Relaxed surfaces of Hf4CrNi3As4 (Pm)

Miller indices refer to the conventional cell with roughly a = 6.5 Å, b = 3.8 Å, c = 7.5 Å, beta = 90.2°. A slab's termination, or an adsorbate's site, needn't be the most stable one. Unless it was free, the lattice is the bulk crystal's, which may come from another functional.

A (001) slab (32 As, 8 Cr, 32 Hf and 24 Ni atoms), relaxed in r2SCAN with the first 40 atoms held:
96
Lattice="3.7711 0 0 0 25.9875 0 0 0 28.9048" pbc="T T F"
As 1.886 4.802 11.657
As 1.886 11.303 11.666
As 1.886 17.795 11.657
As 1.886 24.297 11.666
Hf 0 2.862 12.051
Hf 0 9.367 12.054
Hf 0 15.856 12.051
Hf 0 22.361 12.054
Hf 0 6.164 13.117
Hf 0 12.661 13.122
Hf 0 19.158 13.117
Hf 0 25.655 13.122
As 1.886 1.598 13.582
As 1.886 8.091 13.575
As 1.886 14.592 13.582
As 1.886 21.084 13.575
Ni 1.886 4.053 13.912
Ni 1.886 10.533 13.92
Ni 1.886 17.047 13.912
Ni 1.886 23.527 13.92
Ni 0 1.976 14.989
Ni 0 8.478 14.984
Ni 0 14.97 14.989
Ni 0 21.471 14.984
As 0 4.418 15.298
As 0 10.914 15.304
As 0 17.412 15.298
As 0 23.908 15.304
Hf 1.886 6.356 15.75
Hf 1.886 12.85 15.749
Hf 1.886 19.349 15.75
Hf 1.886 25.844 15.749
Hf 1.886 3.127 16.864
Hf 1.886 9.62 16.871
Hf 1.886 16.121 16.864
Hf 1.886 22.614 16.871
As 0 1.192 17.269
As 0 7.684 17.269
As 0 14.185 17.269
As 0 20.678 17.269
Ni 0 2.175 7.704
As 0 4.634 7.726
Ni 0 8.663 7.7
As 0 11.132 7.734
Ni 0 15.169 7.704
As 0 17.628 7.726
Ni 0 21.657 7.7
As 0 24.126 7.734
Hf 1.886 0.108 8.24
Hf 1.886 6.613 8.23
Hf 1.886 13.101 8.24
Hf 1.886 19.607 8.23
Hf 1.886 3.334 9.282
Hf 1.886 9.824 9.285
Hf 1.886 16.328 9.282
Hf 1.886 22.818 9.285
As 0 1.345 9.86
As 0 7.843 9.858
As 0 14.339 9.86
As 0 20.837 9.858
Cr 0 5.417 10.195
Cr 0 11.908 10.201
Cr 0 18.41 10.195
Cr 0 24.902 10.201
Ni 1.886 0.757 11.183
Ni 1.886 7.264 11.181
Ni 1.886 13.751 11.183
Ni 1.886 20.258 11.181
Cr 0 5.254 17.712
Cr 0 11.761 17.709
Cr 0 18.247 17.712
Cr 0 24.755 17.709
Ni 1.886 0.594 18.675
Ni 1.886 7.078 18.685
Ni 1.886 13.588 18.675
Ni 1.886 20.072 18.685
As 1.886 4.652 19.092
As 1.886 11.144 19.082
As 1.886 17.646 19.092
As 1.886 24.137 19.082
Hf 0 2.673 19.631
Hf 0 9.166 19.624
Hf 0 15.667 19.631
Hf 0 22.16 19.624
Hf 0 5.932 20.606
Hf 0 12.424 20.596
Hf 0 18.926 20.606
Hf 0 25.418 20.596
As 1.886 1.321 21.088
As 1.886 7.825 21.095
As 1.886 14.315 21.088
As 1.886 20.819 21.095
Ni 1.886 3.759 21.178
Ni 1.886 10.262 21.174
Ni 1.886 16.753 21.178
Ni 1.886 23.256 21.174

A (001) slab (32 As, 8 Cr, 32 Hf and 24 Ni atoms, net moment 0.6 μB), relaxed in r2SCAN with the first 40 atoms held:
96
Lattice="3.7711 0 0 0 25.9875 0 0 0 29.977" pbc="T T F"
Ni 1.886 0.77 12.257
Ni 1.886 7.28 12.251
Ni 1.886 13.763 12.257
Ni 1.886 20.274 12.251
As 1.886 4.802 12.729
As 1.886 11.303 12.738
As 1.886 17.795 12.729
As 1.886 24.297 12.738
Hf 0 2.862 13.123
Hf 0 9.367 13.126
Hf 0 15.856 13.123
Hf 0 22.361 13.126
Hf 0 6.164 14.189
Hf 0 12.661 14.195
Hf 0 19.158 14.189
Hf 0 25.655 14.195
As 1.886 8.091 14.648
As 1.886 21.084 14.648
As 1.886 1.598 14.654
As 1.886 14.592 14.654
Ni 1.886 4.053 14.984
Ni 1.886 10.533 14.993
Ni 1.886 17.047 14.984
Ni 1.886 23.527 14.993
Ni 0 1.976 16.061
Ni 0 8.478 16.057
Ni 0 14.97 16.061
Ni 0 21.471 16.057
As 0 4.418 16.37
As 0 10.914 16.376
As 0 17.412 16.37
As 0 23.908 16.376
Hf 1.886 6.356 16.822
Hf 1.886 12.85 16.821
Hf 1.886 19.349 16.822
Hf 1.886 25.844 16.821
Hf 1.886 3.127 17.936
Hf 1.886 9.62 17.944
Hf 1.886 16.121 17.936
Hf 1.886 22.614 17.944
Ni 1.886 3.475 8.016
Ni 1.886 22.941 7.988
Ni 0 2.1 8.74
As 0 4.685 8.669
Ni 0 21.584 8.736
As 0 24.18 8.658
Ni 0 8.665 8.781
As 0 11.13 8.803
Ni 0 15.169 8.776
As 0 17.634 8.778
Hf 1.886 0.16 9.186
Hf 1.886 19.642 9.235
Hf 1.886 6.6 9.256
Hf 1.886 13.095 9.311
Hf 1.886 16.334 10.34
Hf 1.886 3.252 10.421
Hf 1.886 9.814 10.352
Hf 1.886 22.756 10.396
As 0 1.288 10.928
As 0 7.815 10.929
As 0 14.338 10.931
As 0 20.81 10.925
Cr 0 5.36 11.201
Cr 0 24.823 11.187
Cr 0 11.902 11.272
Cr 0 18.392 11.253
As 0 14.172 18.324
As 0 20.68 18.344
As 0 1.199 18.35
As 0 7.674 18.352
Cr 0 5.235 18.785
Cr 0 11.728 18.8
Cr 0 18.221 18.793
Cr 0 24.76 18.772
Ni 1.886 13.627 19.639
Ni 1.886 7.022 19.727
Ni 1.886 20.111 19.706
Ni 1.886 0.592 19.751
As 1.886 24.154 20.134
As 1.886 4.609 20.159
As 1.886 11.001 20.288
As 1.886 17.591 20.331
Hf 0 15.623 20.611
Hf 0 2.646 20.717
Hf 0 9.058 20.67
Hf 0 22.205 20.671
Hf 0 12.511 21.462
Hf 0 19.114 21.494
Hf 0 5.852 21.69
Hf 0 25.407 21.674
As 1.886 14.297 22.033
As 1.886 7.739 22.082
As 1.886 1.304 22.177
As 1.886 20.889 22.169
Ni 1.886 23.306 22.243
Ni 1.886 3.727 22.257

A (10-1) slab (16 As, 4 Cr, 16 Hf and 12 Ni atoms, net moment 0.2 μB), relaxed in r2SCAN with the first 24 atoms held:
48
Lattice="3.7711 0 0 0 9.8058 0 0 0 33.4155" pbc="T T F"
Hf 1.886 6.683 12.495
As 0 8.701 12.463
Hf 0 1.603 12.772
Ni 1.886 3.793 13.065
As 0 5.087 13.682
Ni 1.886 9.396 13.809
Cr 0 7.462 14.606
As 1.886 1.955 14.725
Ni 0 3.273 15.346
Hf 1.886 5.448 15.679
Hf 0 0.357 15.902
As 1.886 8.174 15.998
As 0 4.506 17.418
Hf 1.886 2.484 17.455
Hf 0 7.219 17.726
Ni 1.886 9.397 18.042
As 0 0.893 18.645
Ni 1.886 5.203 18.754
Cr 0 3.273 19.554
As 1.886 7.555 19.684
Ni 0 8.881 20.299
Hf 1.886 1.254 20.646
Hf 0 5.961 20.857
As 1.886 3.966 20.955
As 0 3.381 7.385
Hf 1.886 1.293 7.718
Hf 0 6.045 7.939
Ni 1.886 7.875 8.427
As 0 9.3 8.501
Ni 1.886 3.789 8.902
Cr 0 1.893 9.578
As 1.886 6.045 9.85
Ni 0 7.483 10.342
Hf 1.886 9.63 10.666
As 1.886 2.52 11.046
Hf 0 4.503 10.966
As 0 0.318 22.409
Hf 1.886 8.155 22.372
Hf 0 3.046 22.725
Ni 1.886 5.19 23.024
As 0 6.597 23.478
Ni 1.886 0.997 23.73
Cr 0 8.839 24.619
Ni 0 4.771 24.869
As 1.886 3.532 24.99
Hf 1.886 6.829 25.397
Hf 0 1.747 25.591
As 1.886 9.622 26.076

A (101) slab (32 As, 8 Cr, 32 Hf and 24 Ni atoms), relaxed in r2SCAN with the first 48 atoms held:
96
Lattice="3.7711 0 0 0 20.0351 0 0 0 33.5797" pbc="T T F"
Ni 1.886 0.39 12.347
Ni 1.886 10.407 12.347
As 0 6.011 12.444
As 0 16.029 12.444
Ni 1.886 4.58 12.942
Ni 1.886 14.598 12.942
Hf 0 2.4 13.406
Hf 0 12.418 13.406
Hf 1.886 7.595 13.626
As 0 9.626 13.551
Hf 1.886 17.613 13.626
As 0 19.644 13.551
Hf 0 5.324 15.081
Hf 0 15.341 15.081
As 1.886 3.34 15.154
As 1.886 13.358 15.154
Hf 1.886 0.563 15.293
Hf 1.886 10.581 15.293
Cr 0 8.391 15.779
Cr 0 18.409 15.779
As 1.886 6.907 16.268
As 1.886 16.925 16.268
Ni 0 2.54 16.372
Ni 0 12.557 16.372
Ni 1.886 4.725 17.208
Ni 1.886 14.743 17.208
As 0 0.315 17.301
As 0 10.333 17.301
Ni 1.886 8.912 17.802
Ni 1.886 18.929 17.802
Hf 0 6.723 18.257
Hf 0 16.74 18.257
As 0 3.932 18.402
As 0 13.95 18.402
Hf 1.886 1.905 18.478
Hf 1.886 11.922 18.478
Hf 0 9.646 19.943
Hf 0 19.663 19.943
As 1.886 7.66 20.001
As 1.886 17.678 20.001
Hf 1.886 4.883 20.15
Hf 1.886 14.9 20.15
Cr 0 2.683 20.623
Cr 0 12.701 20.623
As 1.886 1.205 21.132
As 1.886 11.222 21.132
Ni 0 6.865 21.226
Ni 0 16.882 21.226
As 0 1.328 7.547
As 0 11.346 7.547
Ni 1.886 6.548 7.904
Ni 1.886 16.566 7.904
Ni 1.886 0.346 8.493
As 0 5.213 8.511
Hf 0 8.263 8.485
Ni 1.886 10.364 8.493
As 0 15.231 8.511
Hf 0 18.28 8.485
Hf 1.886 3.151 8.709
Hf 1.886 13.169 8.709
Hf 0 1.035 10.315
Hf 0 11.053 10.315
Hf 1.886 6.252 10.378
As 1.886 9.01 10.389
Hf 1.886 16.27 10.378
As 1.886 19.028 10.389
Cr 0 4.078 10.82
Cr 0 14.095 10.82
As 1.886 2.636 11.424
As 1.886 12.653 11.424
Ni 0 8.193 11.476
Ni 0 18.21 11.476
Ni 1.886 9.048 22.055
Ni 1.886 19.065 22.055
As 0 4.618 22.184
As 0 14.635 22.184
Ni 1.886 3.183 22.668
Ni 1.886 13.2 22.668
Hf 0 1.005 23.12
Hf 0 11.022 23.12
As 0 8.234 23.234
As 0 18.252 23.234
Hf 1.886 6.237 23.333
Hf 1.886 16.255 23.333
Hf 0 3.999 24.835
Hf 0 14.016 24.835
As 1.886 2.015 24.928
As 1.886 12.033 24.928
Hf 1.886 9.209 25.012
Hf 1.886 19.226 25.012
Cr 0 7.044 25.553
Cr 0 17.062 25.553
Ni 0 0.787 25.667
Ni 0 10.804 25.667
As 1.886 5.489 26.037
As 1.886 15.507 26.037

A (100) slab (32 As, 8 Cr, 32 Hf and 24 Ni atoms), relaxed in r2SCAN with the first 36 atoms held:
96
Lattice="3.7711 0 0 0 29.9447 0 0 0 27.173" pbc="T T F"
Ni 1.886 7.029 11.885
Ni 1.886 14.521 11.898
Ni 1.886 22.001 11.885
Ni 1.886 29.493 11.898
As 0 0.955 12.438
As 0 8.441 12.434
As 0 15.928 12.438
As 0 23.413 12.434
As 1.886 4.65 12.765
As 1.886 12.143 12.76
As 1.886 19.623 12.765
As 1.886 27.115 12.76
Ni 0 3.251 13.173
Ni 0 10.742 13.178
Ni 0 18.224 13.173
Ni 0 25.715 13.178
Hf 0 6.208 13.995
Hf 0 13.691 14.004
Hf 0 21.18 13.995
Hf 0 28.664 14.004
Hf 1.886 1.402 14.365
Hf 1.886 8.88 14.36
Hf 1.886 16.374 14.365
Hf 1.886 23.853 14.36
Ni 1.886 4.373 15.227
Ni 1.886 11.85 15.21
Ni 1.886 19.345 15.227
Ni 1.886 26.823 15.21
As 0 2.995 15.621
As 0 10.475 15.62
As 0 17.967 15.621
As 0 25.448 15.62
As 1.886 6.643 15.926
As 1.886 14.121 15.931
As 1.886 21.616 15.926
As 1.886 29.093 15.931
Hf 0 5.966 7.722
Hf 0 13.47 7.71
Hf 0 20.938 7.722
Hf 0 28.443 7.71
Hf 1.886 1.184 7.997
Hf 1.886 8.686 8.005
Hf 1.886 16.157 7.997
Hf 1.886 23.658 8.005
Ni 1.886 4.296 8.769
Ni 1.886 11.785 8.776
Ni 1.886 19.268 8.769
Ni 1.886 26.757 8.776
As 0 2.958 8.955
As 0 10.456 8.962
As 0 17.931 8.955
As 0 25.428 8.962
As 1.886 6.502 9.525
As 1.886 13.988 9.523
As 1.886 21.475 9.525
As 1.886 28.961 9.523
Cr 0 8.016 9.929
Cr 0 22.988 9.929
Cr 0 0.524 9.951
Cr 0 15.496 9.951
Hf 0 5.061 10.859
Hf 0 12.55 10.86
Hf 0 20.033 10.859
Hf 0 27.523 10.86
Hf 1.886 2.461 11.032
Hf 1.886 9.947 11.043
Hf 1.886 17.434 11.032
Hf 1.886 24.919 11.043
Cr 0 0.613 16.514
Cr 0 8.094 16.52
Cr 0 15.586 16.514
Cr 0 23.067 16.52
Hf 0 5.226 17.373
Hf 0 12.707 17.375
Hf 0 20.199 17.373
Hf 0 27.679 17.375
Hf 1.886 2.483 17.686
Hf 1.886 9.97 17.682
Hf 1.886 17.456 17.686
Hf 1.886 24.943 17.682
Ni 1.886 14.626 18.249
Ni 1.886 29.599 18.249
Ni 1.886 7.147 18.256
Ni 1.886 22.119 18.256
As 0 0.962 19.047
As 0 8.447 19.037
As 0 15.934 19.047
As 0 23.419 19.037
Ni 0 3.386 19.256
As 1.886 4.83 19.273
Ni 0 10.874 19.26
As 1.886 12.315 19.276
Ni 0 18.358 19.256
As 1.886 19.802 19.273
Ni 0 25.846 19.26
As 1.886 27.287 19.276
